Relaxed structures: amorphous Al39Hf37Mg24 oxide

A learned potential made each cell by melting and quenching, and DFT then relaxed it at 0 K.

A cell of the glass, with its volume free (Al16Hf15Mg10O64), relaxed in r2SCAN+rVV10:
105
Lattice="10.7611 0 0 0 10.7611 0 0 0 10.7611" pbc="T T T"
O 2.071 0.006 0.038
O 5.85 4.209 0.016
Al 9.397 5.616 0.053
O 3.441 5.708 0.138
O 9.172 8.382 0.081
Hf 8.091 10.15 0.144
O 10.368 4.18 0.234
O 3.934 2.204 0.28
O 6.532 1.37 0.445
Mg 4.855 7.056 0.617
O 4.717 10.47 0.622
Mg 9.797 2.393 0.996
O 0.933 6.783 1.01
O 9.325 0.536 1.086
Hf 1.979 1.782 1.083
Al 6.62 3.028 1.087
Al 10.758 8.362 1.163
Hf 3.112 9.385 1.305
O 8.214 3.283 1.498
Al 4.842 1.217 1.611
O 8.721 6.133 1.605
O 2.134 3.741 1.745
O 7.399 9.436 1.84
Hf 2.442 5.707 2.086
O 3.432 7.476 2.051
O 6.015 6.933 2.212
O 1.257 9.333 2.199
O 0.466 1.966 2.375
O 3.295 0.856 2.544
O 5.484 2.656 2.465
Hf 7.785 7.658 2.67
O 9.762 8.604 2.685
Mg 8.509 4.562 2.806
Mg 8.823 10.58 2.81
O 4.149 9.363 3.179
O 4.123 5.422 3.258
Hf 0.962 3.485 3.627
O 1.338 5.522 3.707
Hf 4.677 7.427 3.798
Al 0.407 9.393 3.806
O 7.364 0.506 3.934
O 9.94 4.228 3.971
O 7.011 4.476 3.993
Hf 5.065 3.863 4.058
Al 3.507 10.655 4.103
O 3.044 3.197 4.319
O 6.444 8.427 4.278
O 10.11 10.672 4.321
O 8.444 6.817 4.612
Mg 10.476 6.05 4.697
Al 6.539 10.055 4.849
O 1.951 10.313 4.891
O 0.236 8.089 5.028
O 4.919 0.046 5.232
Mg 8.74 0.782 5.213
Al 7.295 5.603 5.313
O 5.562 6.006 5.401
O 3.367 7.528 5.439
O 0.814 3.086 5.706
O 5.586 2.93 5.831
Al 2.555 3.28 5.997
Hf 9.255 8.19 6.243
O 7.844 9.914 6.206
Al 1.74 0.326 6.482
O 2.924 1.615 6.451
Mg 1.611 8.131 6.495
O 10.037 6.327 6.649
O 8.796 1.979 6.654
Hf 4.871 1.336 6.843
O 3.187 4.627 6.792
O 7.845 4.925 6.847
Al 10.409 2.565 6.923
Hf 4.199 6.33 6.9
Mg 7.222 3.107 6.978
O 0.46 1.081 7.441
O 10.559 8.823 7.587
O 5.242 7.912 7.744
O 2.061 9.897 7.73
Mg 8.051 0.239 7.91
Al 9.264 5.396 7.945
O 2.542 7.18 8.012
O 6.575 1.547 8.079
O 10.257 3.831 8.133
O 8.268 7.833 8.134
O 4.52 10.578 8.163
O 5.159 5.164 8.535
Mg 3.641 8.895 8.48
O 4.278 2.392 8.586
Al 6.621 8.219 8.752
Al 9.848 8.183 9.148
O 9.445 10.525 9.248
Hf 0.728 10.649 9.211
O 6.781 9.929 9.314
O 1.964 4.555 9.372
O 10.377 6.401 9.376
O 8.225 5.173 9.481
Al 0.483 3.671 9.596
Hf 5.22 0.857 9.669
Hf 3.946 4.006 9.714
Al 6.517 5.438 9.663
Hf 1.863 6.73 9.858
O 0.726 1.984 10.13
O 6.341 7.121 10.111
O 0.679 8.702 10.058
O 3.358 8.238 10.364

A cell of the glass, with its volume free (Al16Hf15Mg9O63), relaxed in r2SCAN+rVV10:
103
Lattice="10.4726 0 0 0 10.4726 0 0 0 10.4726" pbc="T T T"
O 2.854 1.745 0.083
Hf 6.194 2.638 0.12
Hf 5.428 7.591 0.087
Hf 2.494 5.949 0.272
O 1.004 7.61 0.296
O 1.473 4.178 0.378
O 0.95 0.004 0.509
Al 4.417 0.12 0.565
Mg 8.413 5.173 0.785
O 3.947 4.549 0.951
Al 2.772 3.249 1.096
O 5.687 9.371 1.055
O 6.666 6.468 1.259
Mg 9.269 1.983 1.453
O 3.944 7.103 1.452
O 5.339 1.295 1.646
O 6.369 3.556 1.911
O 9.335 6.389 2.095
O 3.094 0.202 2.248
O 9.156 3.817 2.247
Mg 0.301 7.661 2.245
Al 1.264 0.172 2.258
Mg 5.349 5.185 2.253
O 1.665 6.117 2.258
O 8.354 9.032 2.296
Hf 6.786 10.196 2.665
O 2.942 2.786 2.774
O 0.007 1.148 2.908
O 7.917 1.469 2.859
Al 3.117 6.731 2.939
Hf 7.705 7.203 2.918
Al 4.28 1.611 3.002
Mg 0.06 5.134 3.125
O 1.349 9.111 3.137
Hf 7.629 3.53 3.48
O 6.088 8.345 3.5
O 6.749 5.345 3.746
Al 3.263 9.625 3.727
O 3.974 5.561 3.926
O 4.814 0.094 3.979
O 3.333 7.92 4.195
O 4.814 2.557 4.434
O 1.223 4.214 4.439
O 0.31 7.016 4.446
Hf 9.247 0.958 4.582
O 7.531 10.248 4.692
Hf 3.125 3.782 4.753
O 9.115 4.868 4.924
O 8.09 7.331 4.956
O 7.863 2.484 5.235
O 2.523 10.257 5.224
Hf 1.22 8.551 5.38
Al 3.934 6.645 5.539
Hf 6.507 8.703 5.468
Al 10.445 3.897 5.652
Mg 7.111 5.635 5.689
O 10.301 10.048 5.672
O 10.383 2.171 5.759
Al 9.566 6.523 5.773
Hf 4.297 1.005 5.88
O 2.787 2.342 6.048
O 5.576 6.867 6.194
O 3.746 5.032 6.415
O 4.976 9.589 6.532
O 2.853 7.687 6.568
Mg 1.303 1.204 6.799
O 10.411 7.773 6.811
Al 7.335 2.516 6.925
O 5.707 1.731 7.038
O 0.271 4.938 7.014
O 7.572 8.984 7.117
O 6.682 4.283 7.184
O 8.383 6.271 7.271
Mg 9.354 9.766 7.493
O 8.01 0.993 7.733
O 3.231 0.459 7.83
Hf 4.961 5.181 8.039
Hf 3.682 8.863 8.033
Mg 6.311 0.049 8.133
O 8.903 3.307 8.07
Al 7.525 7.659 8.248
O 0.016 0.656 8.469
O 1.818 2.543 8.485
Al 7.991 4.896 8.48
O 1.568 8.755 8.533
Hf 0.083 7.176 8.733
Al 3.64 1.952 8.842
Hf 0.475 4.091 8.883
O 1.6 5.785 8.945
O 5.679 8.734 8.861
Al 9.009 1.72 9.014
O 4.57 3.497 8.987
O 6.56 6.342 8.964
O 8.943 8.286 9.143
O 3.998 6.659 9.269
O 9.473 5.477 9.548
O 5.116 1.038 9.604
Al 1.106 1.37 9.749
O 7.253 4.148 9.943
O 10.238 2.444 10.216
Al 1.713 9.095 10.226
O 3.449 9.317 10.196
O 7.851 1.527 10.43

A cell of the glass, with its volume free (Al14Hf14Mg10O59), relaxed in r2SCAN+rVV10:
97
Lattice="10.347 0 0 0 10.347 0 0 0 10.347" pbc="T T T"
O 9.496 8.682 0.142
O 5.388 0.191 0.336
O 0.268 0.742 0.328
O 2.99 1.955 0.425
O 3.265 5.625 0.376
O 1.174 7.07 0.529
Mg 7.113 9.406 0.588
O 0.583 4.069 0.683
O 8.098 3.127 0.944
O 6.082 4.854 0.918
O 8.835 5.742 0.945
O 3.098 8.93 0.889
Hf 1.04 9.24 1.112
Hf 8.874 1.287 1.535
Mg 1.405 2.319 1.482
Hf 3.908 0.552 1.585
O 6.131 8.038 1.626
Hf 1.873 5.405 1.839
Al 9.461 4.197 1.865
O 8.508 9.829 2.219
O 1.83 0.506 2.264
Hf 7.225 6.577 2.271
O 4.724 2.252 2.447
Hf 6.439 3.39 2.489
O 10.095 2.565 2.619
O 2.452 3.663 2.719
O 7.376 1.711 3.041
O 8.063 4.649 3.009
O 0.55 8.782 3.028
O 0.173 5.177 3.124
O 3.058 6.493 3.086
Mg 4.627 7.85 3.073
O 3.763 9.883 3.455
O 8.669 7.357 3.584
O 5.983 6.421 3.737
Al 9.104 9.132 3.72
Mg 0.847 3.398 4.185
O 5.535 4.013 4.21
Al 9.167 5.755 4.218
Hf 1.728 10.096 4.169
Hf 3.819 2.923 4.288
Al 6.991 1.065 4.661
O 2.117 1.71 4.666
O 7.546 9.648 4.731
O 5.23 1.296 4.808
Al 2.849 6.013 4.75
O 10.086 10.297 4.852
O 4.914 8.393 4.975
O 2.302 4.4 5.182
Al 4.455 10.108 5.209
O 7.807 5.342 5.293
Al 6.016 5.507 5.393
O 1.949 7.356 5.492
O 7.996 2.079 5.702
Al 6.493 8.633 5.748
O 10.081 5.463 5.773
O 4.263 5.884 5.877
O 10.327 2.774 6.006
O 2.857 9.853 6.018
Al 9.643 1.096 6.165
O 3.932 2.973 6.428
Hf 8.55 3.932 6.473
Mg 1.87 2.254 6.616
Mg 3.77 7.71 6.559
O 5.708 9.96 6.638
O 6.507 7.164 6.668
O 6.462 4.26 6.893
Hf 0.63 6.789 6.95
Mg 3.123 4.718 7.182
O 0.866 0.611 7.425
Al 5.348 3.078 7.435
O 8.714 0.455 7.514
Al 2.403 10.039 7.824
O 2.463 6.541 7.914
O 9.803 8.102 7.892
O 3.484 1.009 8.324
O 6.055 1.778 8.3
O 1.952 3.342 8.269
O 3.819 8.83 8.254
Al 6.5 7.202 8.426
O 8.741 3.49 8.499
O 0.14 5.599 8.488
Hf 5.336 10.26 8.614
Mg 7.878 1.765 8.652
O 4.476 3.812 8.923
Hf 9.869 9.983 8.895
O 7.78 6.234 9.05
O 6.696 8.825 9.036
Mg 0.306 3.807 9.106
Al 3.197 2.518 9.179
O 4.98 6.612 9.167
O 1.52 9.137 9.166
Hf 3.001 7.495 9.678
Hf 9.604 6.84 9.768
Mg 7.724 4.532 9.972
O 8.182 0.581 10.091
Al 4.793 5.133 10.092

A cell of the glass, with its volume free (Al16Hf15Mg10O64), relaxed in r2SCAN+rVV10:
105
Lattice="10.5201 0 0 0 10.5201 0 0 0 10.5201" pbc="T T T"
O 3.006 2.87 0.197
O 9.433 0.38 0.353
O 3.96 9.03 0.447
O 1.256 7.472 0.53
O 1.456 10.324 0.46
O 8.572 3.27 0.613
O 8.299 8.429 0.567
O 0.822 4.592 0.655
O 7.222 5.68 0.867
Al 5.12 7.808 0.881
O 4.526 0.784 1.141
Hf 2.298 5.859 1.142
O 4.42 6.147 1.097
Hf 10.356 8.986 1.139
Mg 9.334 5.129 1.204
Al 9.001 1.743 1.343
Mg 1.279 2.667 1.389
O 5.787 3.581 1.456
Mg 6.193 10.383 1.803
Hf 2.858 10.12 1.93
Hf 4.057 2.596 1.991
O 9.646 7.115 2.102
O 6.225 8.376 2.084
O 7.59 1.166 2.216
Al 5.967 5.23 2.255
Al 7.999 7.953 2.341
O 10.228 2.189 2.526
O 2.75 4.158 2.464
O 2.495 1.441 2.606
O 1.084 9.323 2.861
O 8.971 9.537 2.943
Mg 6.945 2.778 3.095
O 1.858 6.541 3.137
O 7.312 4.62 3.344
O 3.878 9.075 3.294
Al 0.067 6.515 3.408
O 10.112 4.849 3.526
O 4.776 5.569 3.718
Al 7.936 0.248 3.845
O 5.145 2.3 3.769
O 7.487 7.195 3.853
O 6.227 10.338 3.933
Mg 2.505 8.122 4.214
Mg 5.71 8.414 4.245
Hf 2.755 5.001 4.32
Hf 10.094 3.008 4.419
O 8.252 1.887 4.534
Hf 0.018 9.752 4.6
Al 7.542 5.678 4.726
O 10.321 7.649 4.705
Al 5.037 0.816 4.872
O 1.531 3.389 4.929
O 0.337 1.177 5.32
O 1.724 9.391 5.515
O 8.645 10.058 5.465
O 3.646 1.771 5.679
Mg 5.191 3.299 5.655
O 1.366 5.811 5.759
O 3.446 7.342 5.804
O 3.767 4.612 6.021
O 6.579 4.687 5.971
O 8.774 5.771 6.036
Mg 5.117 6.142 5.986
O 4.583 10.025 6.02
Al 10.339 6.545 6.115
O 6.317 7.685 6.105
O 6.096 1.596 6.217
Hf 1.945 2.007 6.399
O 9.234 3.275 6.367
Mg 8.134 8.348 6.58
Hf 8.197 1.449 6.716
Hf 3.012 9.047 6.997
Al 7.989 4.453 7.152
O 10.019 7.742 7.301
Al 5.396 0.348 7.436
Hf 2.638 5.746 7.416
O 7.081 10.435 7.729
O 1.95 0.36 7.771
O 4.564 6.281 7.929
Mg 5.821 7.876 8.031
O 9.427 0.624 8.139
O 2.513 3.322 8.06
O 2.144 7.63 8.141
O 7.537 2.891 8.197
O 0.746 5.255 8.285
O 4.594 9.434 8.404
O 7.744 8.086 8.565
O 7.521 5.354 8.698
O 4.644 1.322 8.825
Hf 0.301 7.179 9.063
Al 3.856 2.838 9.198
Hf 0.576 0.524 9.286
O 5.103 4.07 9.404
Hf 8.162 9.865 9.415
Al 1.328 4.006 9.469
O 10.266 9.079 9.545
Al 4.635 5.788 9.636
O 2.836 5.43 9.678
O 0.592 2.418 9.807
Hf 7.071 3.848 9.944
Al 7.73 6.836 9.929
O 5.825 7.181 9.907
Al 4.739 10.382 9.989
O 9.424 6.268 10.076
O 6.465 10.299 10.359

A cell of the glass, with its volume free (Al16Hf15Mg10O64), relaxed in r2SCAN+rVV10:
105
Lattice="10.6537 0 0 0 10.6537 0 0 0 10.6537" pbc="T T T"
O 6.606 0.324 0.242
Al 2.027 5.569 0.545
O 2.476 7.3 0.48
Al 8.265 0.68 0.557
Hf 9.224 5.666 0.67
O 1.312 10.447 0.674
Mg 0.899 8.543 0.756
O 5.385 8.69 0.758
O 4.048 0.511 0.86
Hf 3.968 2.64 0.963
O 7.788 7.62 1.343
O 3.275 4.565 1.371
Al 5.474 10.31 1.421
O 7.544 4.618 1.51
O 0.543 5.394 1.47
Hf 4.24 7.165 1.478
O 9.217 10.165 1.525
O 8.653 1.925 1.842
O 5.71 2.775 2.129
Mg 2.319 0.264 2.212
Al 7.455 3.057 2.576
O 0.226 8.136 2.594
Al 9.649 0.765 2.823
O 5.274 5.964 2.77
Hf 8.926 8.55 2.843
O 3.286 1.943 2.853
O 9.162 6.32 2.859
O 4.182 8.654 2.884
O 5.869 0.006 3.04
O 2.621 6.643 2.969
O 0.626 1.061 3.354
Mg 3.524 4.933 3.355
Hf 7.168 5.899 3.372
Hf 0.553 6.215 3.357
O 2.172 9.753 3.795
Mg 1.762 2.531 3.882
Hf 5.127 2.031 3.993
O 7.837 4.146 3.989
O 7.097 8.03 4.038
Al 2.775 8.131 3.96
O 8.83 10.375 3.99
O 7.123 1.929 4.109
O 1.453 4.399 4.101
Hf 5.391 9.294 4.391
O 4.426 3.781 4.568
Al 1.45 0.023 5.049
O 1.518 7.312 5.09
O 10.213 5.743 5.2
O 9.438 8.271 5.154
O 4.685 0.443 5.267
O 9.953 2.823 5.274
O 3.985 7.971 5.31
Al 0.312 4.232 5.492
O 6.849 5.89 5.553
O 2.103 1.652 5.65
Hf 7.919 2.849 5.741
Al 9.097 10.22 5.738
O 0.05 0.035 6.061
Mg 5.144 4.779 6.13
Al 10.593 7.217 6.09
Hf 7.646 7.636 6.144
O 6.183 9.136 6.291
O 2.477 9.952 6.447
O 6.037 3.004 6.462
Al 2.805 7.174 6.468
O 8.147 0.95 6.568
Mg 0.25 1.852 6.703
Hf 3.619 0.944 6.863
O 3.558 5.675 6.868
O 0.905 3.865 7.071
O 8.585 9.329 7.249
O 9.212 6.832 7.369
O 1.054 7.744 7.446
Al 5.257 8.407 7.613
O 8.547 3.545 7.705
O 3.604 2.799 7.788
O 6.514 7.2 7.926
Mg 7.678 5.366 8.027
O 3.555 8.061 7.982
Al 2.094 9.235 8.016
O 5.575 1.103 8.102
Al 5.414 2.943 8.228
Hf 7.416 0.038 8.334
O 5.784 4.683 8.357
O 0.403 1.911 8.732
Hf 1.96 3.467 8.679
Hf 9.884 8.296 8.74
O 2.944 0.117 8.758
Mg 4.156 5.901 8.756
O 5.798 9.399 8.937
O 0.656 9.729 8.978
Al 9.438 2.825 9.069
O 8.557 1.325 9.55
O 2.396 5.153 9.528
O 8.288 9.191 9.643
Mg 4.735 0.259 9.693
Al 1.456 0.652 9.824
O 7.805 6.017 9.877
O 5.234 2.94 10.084
O 9.764 4.075 10.216
Hf 6.798 7.833 10.197
O 2.311 2.266 10.351
O 5.185 6.384 10.445
O 10.253 7.308 10.396
Mg 6.273 4.697 10.488
